Relaxed structures from a DFT study of the gas-phase ligand exchange Rh(CH2CHCH2)(CO)2 + AlH3 → RhH(CO)2 + AlH2(CH2CHCH2)

They can include metastable forms and fragments. Learned potentials proposed many of the starting structures.

An intermediate (1 Al, 5 C, 8 H, 2 O and 1 Rh atoms, singlet), relaxed in ωB97X-D3(BJ):
17
pbc="F F F"
Rh -0.828 0.657 -0.634
C 1.474 -0.922 0.974
H 2.43 -0.383 1.053
H 1.515 -1.899 1.474
C 0.987 -0.998 -0.397
H 0.422 -1.899 -0.672
C 1.175 -0.043 -1.388
H 0.988 -0.31 -2.431
H 1.879 0.777 -1.213
C -1.733 -0.28 -2.046
O -2.257 -0.856 -2.874
C -2.407 1.438 0.048
O -3.342 1.913 0.484
Al 0.136 0.299 1.888
H -0.028 1.528 0.538
H 0.835 1.346 2.865
H -1.246 -0.367 2.332

The reactants' complex (1 Al, 5 C, 8 H, 2 O and 1 Rh atoms, singlet), relaxed in ωB97X-D3(BJ):
17
pbc="F F F"
Rh -0.281 0.731 0.185
C 0.672 -0.276 1.838
H 0.858 0.589 2.488
H 0.216 -1.146 2.316
C 1.466 -0.462 0.684
H 1.502 -1.453 0.219
C 1.86 0.664 -0.073
H 2.312 0.512 -1.056
H 2.129 1.596 0.442
C -0.65 1.721 -1.417
O -0.843 2.309 -2.369
C -2.07 0.597 0.867
O -3.119 0.507 1.29
Al -0.972 -1.308 -1.247
H -1.022 -2.399 -0.075
H 0.306 -1.348 -2.215
H -2.363 -0.834 -1.878
